Relaxed structures from a DFT study of Sc at the Σ9 (221)[1-10] symmetric tilt grain boundary in fcc Cu

They can include metastable forms and reference structures, such as a clean host or a free molecule. Learned potentials proposed many of the starting structures, and made any amorphous part.

A periodic cell (Cu159Sc), relaxed in r2SCAN with the first 24 atoms held:
160
Lattice="5.0567 7.5851 0 -5.0567 7.5851 0 0 0 24.3459" pbc="T T T"
Cu 0 0.867 0.545
Cu -2.528 8.452 0.545
Cu 0 8.452 0.545
Cu 2.528 8.452 0.545
Cu -1.264 2.915 1.049
Cu 1.264 2.915 1.049
Cu -1.264 10.5 1.049
Cu 1.264 10.5 1.049
Cu -2.529 5.087 1.557
Cu 0 5.087 1.557
Cu 2.529 5.087 1.557
Cu 0 12.672 1.557
Cu -3.793 8.88 22.789
Cu -1.264 8.88 22.789
Cu 1.264 8.88 22.789
Cu 3.793 8.88 22.789
Cu -2.529 6.708 23.297
Cu 0 6.707 23.297
Cu 2.529 6.708 23.297
Cu 0 14.293 23.297
Cu -1.264 4.66 23.801
Cu 1.264 4.66 23.801
Cu -1.264 12.245 23.801
Cu 1.264 12.245 23.801
Cu -3.789 7.136 2.203
Cu -1.26 7.132 2.199
Cu 1.268 7.136 2.204
Cu 3.796 7.138 2.206
Cu 0.009 9.25 2.844
Cu -2.523 9.25 2.843
Cu 0.007 1.666 2.853
Cu 2.536 9.251 2.853
Cu -1.256 3.796 3.379
Cu 1.271 3.797 3.376
Cu -1.257 11.384 3.368
Cu 1.273 11.382 3.376
Cu -2.518 5.886 3.971
Cu 0.009 5.886 3.971
Cu 2.538 5.891 3.969
Cu 0.01 13.476 3.969
Cu -3.781 7.976 4.601
Cu -1.252 7.975 4.579
Cu 1.278 7.976 4.601
Cu 3.805 7.979 4.607
Cu 0.013 2.514 5.183
Cu -2.514 10.095 5.16
Cu 0.014 10.095 5.16
Cu 2.544 10.099 5.184
Cu 1.278 4.623 5.746
Cu -1.248 12.21 5.735
Cu 1.282 12.208 5.745
Cu -1.248 4.619 5.758
Cu -2.5 6.715 6.359
Cu 0.01 6.714 6.359
Cu 2.547 6.712 6.371
Cu 0.02 14.297 6.37
Cu -1.244 8.8 6.931
Cu -3.776 8.807 6.964
Cu 1.287 8.807 6.965
Cu 3.812 8.809 6.976
Cu 0.021 3.351 7.54
Cu -2.51 10.926 7.485
Cu 0.024 10.926 7.484
Cu 2.55 10.935 7.54
Cu 1.259 5.468 8.116
Cu -1.239 13.036 8.121
Cu 1.32 13.053 8.114
Cu -1.239 5.447 8.161
Cu -2.503 7.525 8.759
Cu 0.026 7.525 8.758
Cu 2.554 7.517 8.776
Cu 0.026 15.102 8.775
Cu -1.234 9.649 9.247
Cu -1.235 2.071 9.305
Cu 1.294 2.076 9.299
Cu 1.293 9.661 9.3
Cu 2.498 4.208 9.789
Cu 0.095 11.792 9.786
Cu -2.478 4.2 9.934
Cu 0.014 4.201 9.936
Cu -3.769 6.213 10.614
Cu 1.303 6.213 10.617
Cu 3.824 6.168 10.614
Cu -1.234 6.257 10.612
Cu 0.025 0.794 11.098
Cu -2.506 8.412 11.075
Cu 0.058 8.412 11.073
Cu 2.584 8.38 11.099
Cu -1.226 2.863 11.63
Cu 1.218 2.864 11.626
Cu 1.386 10.449 11.626
Sc -1.227 10.709 11.677
Cu -2.515 6.713 12.714
Cu 0.02 6.714 12.714
Cu 2.553 6.675 12.731
Cu 0.011 14.259 12.729
Cu 1.302 4.646 13.213
Cu -1.247 4.66 13.194
Cu 1.26 12.23 13.216
Cu -1.248 12.325 13.529
Cu 0.01 2.503 13.761
Cu 2.567 10.087 13.761
Cu -2.551 10.108 13.852
Cu 0.073 10.105 13.856
Cu -3.772 8.026 14.395
Cu 1.282 8.024 14.397
Cu 3.812 8.015 14.401
Cu -1.245 8.055 14.381
Cu -2.499 5.917 15.029
Cu 0.003 5.917 15.029
Cu 2.499 5.953 15.115
Cu 0.062 13.539 15.114
Cu -1.246 3.787 15.566
Cu 1.27 3.801 15.601
Cu 1.293 11.387 15.604
Cu -1.247 11.354 15.696
Cu 0.019 1.687 16.174
Cu -2.514 9.259 16.21
Cu 0.016 9.257 16.212
Cu 2.54 9.272 16.174
Cu -3.762 7.191 16.828
Cu -1.251 7.177 16.804
Cu 1.26 7.189 16.828
Cu 3.806 7.19 16.828
Cu -2.511 5.059 17.38
Cu 0.009 5.059 17.379
Cu 2.537 5.063 17.417
Cu 0.018 12.649 17.417
Cu -1.252 2.945 17.955
Cu 1.278 2.945 17.968
Cu -1.252 10.521 18.007
Cu 1.274 10.53 17.968
Cu 0.011 0.861 18.588
Cu -2.514 8.438 18.603
Cu 0.005 8.438 18.604
Cu 2.537 8.445 18.589
Cu -3.78 6.336 19.178
Cu -1.255 6.331 19.168
Cu 1.271 6.335 19.177
Cu 3.802 6.34 19.185
Cu -2.52 4.203 19.734
Cu 0.008 4.204 19.734
Cu 2.536 4.205 19.755
Cu 0.009 11.791 19.755
Cu -1.259 2.114 20.366
Cu 1.27 2.113 20.369
Cu -1.258 9.696 20.387
Cu 1.27 9.698 20.369
Cu 0.006 0.023 20.972
Cu -2.523 7.603 20.975
Cu 0.004 7.603 20.975
Cu 2.533 7.608 20.973
Cu -1.26 5.466 21.491
Cu 1.267 5.468 21.496
Cu -1.26 13.056 21.502
Cu 1.27 13.053 21.497
Cu 0.001 3.35 22.136
Cu -2.528 10.934 22.145
Cu 0.003 10.934 22.145
Cu 2.53 10.935 22.136

A slab (Cu159Sc), relaxed in r2SCAN with the first 24 atoms held:
160
Lattice="5.0567 7.5851 0 -5.0567 7.5851 0 0 0 36.21" pbc="T T F"
Cu -3.795 8.882 16.549
Cu -1.267 8.882 16.549
Cu 1.262 8.882 16.549
Cu 3.79 8.882 16.549
Cu -2.531 6.708 17.066
Cu -0.002 6.707 17.066
Cu 2.526 6.708 17.066
Cu -0.002 14.293 17.066
Cu -1.267 4.665 17.564
Cu 1.262 4.665 17.564
Cu -1.267 12.25 17.564
Cu 1.262 12.25 17.564
Cu -0.002 0.872 18.65
Cu -2.531 8.457 18.65
Cu -0.002 8.457 18.65
Cu 2.526 8.457 18.65
Cu -1.267 2.915 19.148
Cu 1.262 2.915 19.148
Cu -1.267 10.5 19.148
Cu 1.262 10.5 19.148
Cu -2.531 5.089 19.665
Cu -0.002 5.089 19.665
Cu 2.526 5.089 19.665
Cu -0.002 12.674 19.665
Cu -2.526 6.701 6.481
Cu 0.003 6.701 6.481
Cu 2.531 6.701 6.481
Cu 0.003 14.286 6.481
Cu -1.262 4.629 6.992
Cu 1.267 4.629 6.992
Cu -1.262 12.215 6.991
Cu 1.267 12.215 6.992
Cu 0.003 2.544 7.544
Cu -2.526 10.129 7.544
Cu 0.003 10.129 7.544
Cu 2.531 10.129 7.545
Cu -3.79 8.055 8.107
Cu -1.261 8.055 8.107
Cu 1.267 8.055 8.108
Cu 3.795 8.055 8.108
Cu -2.525 5.918 8.775
Cu 0.003 5.918 8.775
Cu 2.531 5.918 8.775
Cu 0.003 13.503 8.775
Cu -1.262 3.784 9.338
Cu 1.267 3.784 9.338
Cu -1.262 11.369 9.338
Cu 1.266 11.369 9.338
Cu 0.003 1.676 9.927
Cu -2.526 9.261 9.927
Cu 0.003 9.261 9.928
Cu 2.531 9.261 9.927
Cu -3.791 7.174 10.537
Cu -1.262 7.174 10.537
Cu 1.266 7.174 10.537
Cu 3.794 7.174 10.537
Cu -2.528 5.055 11.121
Cu 0.001 5.055 11.121
Cu 2.529 5.055 11.121
Cu 0.001 12.64 11.121
Cu -1.264 2.94 11.711
Cu 1.265 2.941 11.711
Cu -1.264 10.525 11.711
Cu 1.264 10.526 11.711
Cu 0 0.848 12.33
Cu -2.528 8.433 12.33
Cu 0 8.433 12.33
Cu 2.529 8.433 12.33
Cu -3.792 6.33 12.911
Cu -1.263 6.329 12.911
Cu 1.265 6.33 12.911
Cu 3.794 6.33 12.912
Cu -2.528 4.203 13.487
Cu 0 4.203 13.487
Cu 2.529 4.203 13.486
Cu 0 11.789 13.486
Cu -1.264 2.109 14.117
Cu 1.264 2.109 14.117
Cu -1.264 9.694 14.117
Cu 1.264 9.694 14.117
Cu 0 0.018 14.722
Cu -2.529 7.602 14.721
Cu -0.001 7.602 14.721
Cu 2.527 7.603 14.721
Cu -1.265 5.471 15.247
Cu 1.263 5.471 15.246
Cu -1.265 13.056 15.247
Cu 1.263 13.056 15.247
Cu -0.001 3.353 15.89
Cu -2.529 10.938 15.889
Cu -0.001 10.938 15.889
Cu 2.527 10.938 15.89
Cu -3.794 7.145 20.323
Cu -1.265 7.143 20.318
Cu 1.264 7.145 20.324
Cu 3.792 7.145 20.328
Cu -0.002 1.677 20.969
Cu -2.53 9.262 20.966
Cu 0.001 9.263 20.966
Cu 2.529 9.262 20.97
Cu -1.266 3.808 21.497
Cu 1.261 3.809 21.493
Cu -1.266 11.397 21.488
Cu 1.265 11.395 21.492
Cu -2.528 5.901 22.094
Cu -0.001 5.901 22.094
Cu 2.528 5.902 22.1
Cu 0 13.487 22.099
Cu -3.794 7.995 22.73
Cu -1.264 7.994 22.717
Cu 1.267 7.995 22.73
Cu 3.793 7.995 22.737
Cu -0.002 2.535 23.31
Cu -2.528 10.125 23.295
Cu 0.003 10.125 23.295
Cu 2.532 10.12 23.31
Cu -1.263 4.642 23.888
Cu 1.263 4.642 23.882
Cu -1.263 12.231 23.883
Cu 1.266 12.227 23.882
Cu -2.528 6.735 24.496
Cu 0.002 6.735 24.496
Cu 2.535 6.731 24.517
Cu -0.004 14.316 24.517
Cu -3.798 8.841 25.092
Cu -1.263 8.85 25.067
Cu 1.271 8.841 25.091
Cu 3.793 8.838 25.114
Cu 0 3.383 25.681
Cu -2.529 10.964 25.66
Cu 0.003 10.965 25.66
Cu 2.532 10.968 25.681
Cu -1.261 5.481 26.288
Cu 1.264 5.479 26.277
Cu -1.26 13.048 26.33
Cu 1.271 13.064 26.277
Cu -2.521 7.591 26.862
Cu 0 7.591 26.863
Cu 2.552 7.55 26.928
Cu -0.017 15.136 26.928
Cu 1.254 2.11 27.427
Cu -1.261 9.702 27.414
Cu 1.28 9.695 27.426
Cu -1.261 2.125 27.45
Cu 2.485 4.224 28.052
Cu -2.51 4.267 28.106
Cu -0.011 4.267 28.107
Cu 0.052 11.809 28.053
Cu -3.735 6.351 28.661
Cu -1.261 6.358 28.674
Cu 1.214 6.351 28.661
Cu 0.031 0.896 29.244
Cu -2.522 8.453 29.226
Cu -0.001 8.453 29.226
Cu 2.502 8.481 29.244
Sc 3.797 6.137 29.278
Cu 1.284 2.968 29.747
Cu -1.261 10.558 29.7
Cu 1.252 10.553 29.748
Cu -1.261 2.924 29.753

A slab (Cu159Sc), relaxed in r2SCAN with the first 24 atoms held:
160
Lattice="5.0567 7.5851 0 -5.0567 7.5851 0 0 0 36.21" pbc="T T F"
Cu -3.795 8.882 16.549
Cu -1.267 8.882 16.549
Cu 1.262 8.882 16.549
Cu 3.79 8.882 16.549
Cu -2.531 6.708 17.066
Cu -0.002 6.707 17.066
Cu 2.526 6.708 17.066
Cu -0.002 14.293 17.066
Cu -1.267 4.665 17.564
Cu 1.262 4.665 17.564
Cu -1.267 12.25 17.564
Cu 1.262 12.25 17.564
Cu -0.002 0.872 18.65
Cu -2.531 8.457 18.65
Cu -0.002 8.457 18.65
Cu 2.526 8.457 18.65
Cu -1.267 2.915 19.148
Cu 1.262 2.915 19.148
Cu -1.267 10.5 19.148
Cu 1.262 10.5 19.148
Cu -2.531 5.089 19.665
Cu -0.002 5.089 19.665
Cu 2.526 5.089 19.665
Cu -0.002 12.674 19.665
Cu -2.526 6.7 6.481
Cu 0.003 6.7 6.481
Cu 2.531 6.7 6.481
Cu 0.003 14.285 6.481
Cu -1.261 4.629 6.991
Cu 1.267 4.629 6.991
Cu -1.262 12.214 6.991
Cu 1.267 12.214 6.991
Cu 0.003 2.543 7.544
Cu -2.525 10.128 7.545
Cu 0.003 10.128 7.544
Cu 2.531 10.128 7.544
Cu -3.79 8.055 8.108
Cu -1.261 8.055 8.107
Cu 1.267 8.055 8.108
Cu 3.795 8.055 8.107
Cu -2.525 5.918 8.775
Cu 0.003 5.918 8.774
Cu 2.531 5.917 8.774
Cu 0.003 13.503 8.775
Cu -1.262 3.783 9.338
Cu 1.267 3.783 9.338
Cu -1.262 11.368 9.338
Cu 1.267 11.368 9.338
Cu 0.003 1.675 9.927
Cu -2.525 9.26 9.928
Cu 0.003 9.26 9.927
Cu 2.531 9.26 9.927
Cu -3.791 7.174 10.537
Cu -1.262 7.174 10.536
Cu 1.266 7.174 10.537
Cu 3.795 7.174 10.537
Cu -2.528 5.054 11.121
Cu 0.001 5.054 11.121
Cu 2.529 5.054 11.121
Cu 0.001 12.639 11.121
Cu -1.264 2.94 11.71
Cu 1.265 2.94 11.711
Cu -1.264 10.525 11.711
Cu 1.264 10.525 11.711
Cu 0 0.848 12.33
Cu -2.528 8.432 12.33
Cu 0 8.432 12.33
Cu 2.529 8.433 12.33
Cu -3.792 6.329 12.912
Cu -1.263 6.329 12.91
Cu 1.265 6.329 12.911
Cu 3.794 6.33 12.911
Cu -2.528 4.203 13.486
Cu 0 4.203 13.486
Cu 2.529 4.203 13.486
Cu 0 11.788 13.487
Cu -1.264 2.109 14.117
Cu 1.264 2.109 14.117
Cu -1.264 9.693 14.117
Cu 1.264 9.694 14.117
Cu -0.001 0.018 14.721
Cu -2.529 7.602 14.721
Cu -0.001 7.602 14.721
Cu 2.527 7.603 14.722
Cu -1.265 5.471 15.246
Cu 1.263 5.471 15.247
Cu -1.265 13.056 15.247
Cu 1.263 13.056 15.247
Cu -0.001 3.353 15.889
Cu -2.529 10.938 15.889
Cu -0.001 10.938 15.889
Cu 2.527 10.938 15.889
Cu -3.794 7.144 20.323
Cu -1.265 7.143 20.321
Cu 1.264 7.144 20.322
Cu 3.792 7.145 20.324
Cu -0.001 1.679 20.967
Cu -2.531 9.263 20.967
Cu 0.001 9.264 20.967
Cu 2.528 9.264 20.967
Cu -1.265 3.81 21.494
Cu 1.264 3.81 21.495
Cu -1.265 11.394 21.491
Cu 1.263 11.395 21.494
Cu -2.529 5.901 22.096
Cu 0.001 5.901 22.097
Cu 2.53 5.901 22.098
Cu -0.001 13.486 22.098
Cu -3.794 7.994 22.725
Cu -1.264 7.998 22.719
Cu 1.267 7.994 22.724
Cu 3.793 7.997 22.729
Cu 0 2.537 23.304
Cu -2.527 10.12 23.306
Cu 0.001 10.121 23.305
Cu 2.53 10.123 23.304
Cu -1.263 4.644 23.886
Cu 1.264 4.64 23.886
Cu -1.263 12.221 23.883
Cu 1.266 12.226 23.886
Cu -2.524 6.741 24.496
Cu -0.002 6.741 24.496
Cu 2.531 6.731 24.504
Cu -0.001 14.317 24.503
Cu -3.794 8.841 25.086
Cu -1.263 8.847 25.1
Cu 1.268 8.842 25.086
Cu 3.794 8.843 25.1
Cu -0.001 3.381 25.679
Cu -2.527 10.963 25.678
Cu 0.003 10.962 25.677
Cu 2.534 10.966 25.679
Cu -1.261 5.482 26.282
Cu 1.256 5.478 26.273
Cu -1.261 13.049 26.279
Cu 1.278 13.063 26.272
Cu -2.527 7.579 26.884
Cu 0.004 7.579 26.884
Cu 2.534 7.563 26.887
Cu 0 15.148 26.887
Cu -1.261 2.115 27.449
Cu 1.267 2.108 27.418
Cu 1.268 9.693 27.418
Cu -1.261 9.727 27.49
Cu 2.509 4.249 28.085
Cu -2.506 4.272 28.096
Cu -0.014 4.272 28.096
Cu 0.027 11.834 28.084
Cu -3.792 6.314 28.681
Cu 1.272 6.314 28.682
Cu 3.796 6.275 28.698
Cu -1.26 6.356 28.68
Cu -0.008 0.795 29.235
Cu -2.534 8.431 29.24
Cu 0.014 8.431 29.24
Cu 2.545 8.38 29.235
Cu -1.26 2.892 29.748
Cu 1.183 2.88 29.697
Cu 1.354 10.464 29.697
Sc -1.26 10.713 30.096

A slab (Cu159Sc), relaxed in r2SCAN with the first 24 atoms held:
160
Lattice="5.0567 7.5851 0 -5.0567 7.5851 0 0 0 36.21" pbc="T T F"
Cu -3.795 8.882 16.549
Cu -1.267 8.882 16.549
Cu 1.262 8.882 16.549
Cu 3.79 8.882 16.549
Cu -2.531 6.708 17.066
Cu -0.002 6.707 17.066
Cu 2.526 6.708 17.066
Cu -0.002 14.293 17.066
Cu -1.267 4.665 17.564
Cu 1.262 4.665 17.564
Cu -1.267 12.25 17.564
Cu 1.262 12.25 17.564
Cu -0.002 0.872 18.65
Cu -2.531 8.457 18.65
Cu -0.002 8.457 18.65
Cu 2.526 8.457 18.65
Cu -1.267 2.915 19.148
Cu 1.262 2.915 19.148
Cu -1.267 10.5 19.148
Cu 1.262 10.5 19.148
Cu -2.531 5.089 19.665
Cu -0.002 5.089 19.665
Cu 2.526 5.089 19.665
Cu -0.002 12.674 19.665
Cu -2.526 6.701 6.481
Cu 0.003 6.701 6.481
Cu 2.531 6.7 6.481
Cu 0.003 14.286 6.481
Cu -1.261 4.629 6.991
Cu 1.267 4.629 6.991
Cu -1.262 12.214 6.991
Cu 1.267 12.214 6.992
Cu 0.003 2.543 7.544
Cu -2.526 10.129 7.544
Cu 0.003 10.128 7.545
Cu 2.531 10.129 7.545
Cu -3.79 8.055 8.108
Cu -1.261 8.055 8.108
Cu 1.267 8.055 8.108
Cu 3.795 8.055 8.108
Cu -2.525 5.917 8.775
Cu 0.003 5.918 8.775
Cu 2.531 5.918 8.775
Cu 0.003 13.503 8.775
Cu -1.262 3.784 9.338
Cu 1.267 3.784 9.338
Cu -1.262 11.369 9.338
Cu 1.266 11.369 9.338
Cu 0.003 1.675 9.927
Cu -2.526 9.261 9.927
Cu 0.003 9.26 9.928
Cu 2.531 9.261 9.928
Cu -3.791 7.174 10.537
Cu -1.262 7.174 10.537
Cu 1.266 7.174 10.537
Cu 3.795 7.174 10.537
Cu -2.527 5.054 11.121
Cu 0.001 5.054 11.121
Cu 2.529 5.054 11.121
Cu 0.001 12.639 11.121
Cu -1.264 2.94 11.711
Cu 1.265 2.94 11.711
Cu -1.263 10.525 11.711
Cu 1.265 10.525 11.711
Cu 0 0.848 12.33
Cu -2.528 8.433 12.33
Cu 0 8.432 12.33
Cu 2.529 8.432 12.33
Cu -3.792 6.329 12.911
Cu -1.263 6.33 12.911
Cu 1.265 6.33 12.911
Cu 3.794 6.329 12.911
Cu -2.528 4.203 13.486
Cu 0 4.203 13.486
Cu 2.529 4.203 13.486
Cu 0 11.788 13.487
Cu -1.264 2.108 14.117
Cu 1.264 2.109 14.117
Cu -1.264 9.694 14.117
Cu 1.265 9.694 14.117
Cu -0.001 0.018 14.721
Cu -2.529 7.602 14.721
Cu -0.001 7.603 14.722
Cu 2.528 7.602 14.721
Cu -1.265 5.471 15.247
Cu 1.263 5.471 15.246
Cu -1.265 13.056 15.247
Cu 1.263 13.056 15.247
Cu -0.001 3.353 15.89
Cu -2.529 10.938 15.89
Cu -0.001 10.938 15.889
Cu 2.527 10.938 15.89
Cu -3.795 7.145 20.324
Cu -1.265 7.145 20.324
Cu 1.263 7.145 20.322
Cu 3.79 7.144 20.322
Cu -0.001 1.679 20.968
Cu -2.53 9.263 20.969
Cu -0.002 9.264 20.968
Cu 2.527 9.262 20.965
Cu -1.265 3.81 21.491
Cu 1.264 3.808 21.495
Cu -1.267 11.393 21.495
Cu 1.262 11.395 21.491
Cu -2.53 5.904 22.094
Cu 0.001 5.902 22.097
Cu 2.527 5.9 22.098
Cu -0.004 13.487 22.097
Cu -3.794 7.996 22.73
Cu -1.264 7.997 22.73
Cu 1.264 7.995 22.724
Cu 3.791 7.995 22.724
Cu 0.001 2.536 23.306
Cu -2.528 10.118 23.311
Cu -0.001 10.122 23.306
Cu 2.528 10.121 23.298
Cu -1.265 4.644 23.874
Cu 1.266 4.639 23.888
Cu -1.268 12.224 23.888
Cu 1.263 12.229 23.874
Cu -2.529 6.742 24.506
Cu 0.001 6.736 24.503
Cu 2.528 6.733 24.502
Cu -0.002 14.32 24.502
Cu -3.792 8.844 25.103
Cu -1.267 8.844 25.104
Cu 1.264 8.843 25.088
Cu 3.791 8.843 25.088
Cu 0.003 3.377 25.672
Cu -2.529 10.959 25.69
Cu -0.003 10.963 25.672
Cu 2.529 10.97 25.661
Cu -1.268 5.471 26.265
Cu 1.264 5.473 26.284
Cu -1.263 13.057 26.284
Cu 1.269 13.056 26.265
Cu -5.054 7.581 26.88
Cu -2.527 7.58 26.932
Cu -0.002 7.582 26.88
Cu 2.529 7.575 26.883
Cu -1.271 2.13 27.423
Cu 1.274 9.715 27.423
Cu 1.278 2.104 27.477
Cu -1.276 9.69 27.477
Cu 0.003 4.237 28.06
Cu -2.527 4.265 28.093
Cu 2.529 4.259 28.098
Cu -0.001 11.822 28.059
Cu -3.833 6.287 28.651
Cu -1.22 6.288 28.653
Cu 1.27 6.322 28.683
Cu 3.79 6.321 28.684
Cu -0.056 0.847 29.223
Cu 0.058 8.433 29.223
Cu 2.53 8.423 29.23
Cu -1.269 2.923 29.725
Sc -2.528 8.314 29.739
Cu 1.27 10.509 29.726
Cu 1.24 3.02 29.775
Cu -1.24 10.606 29.775
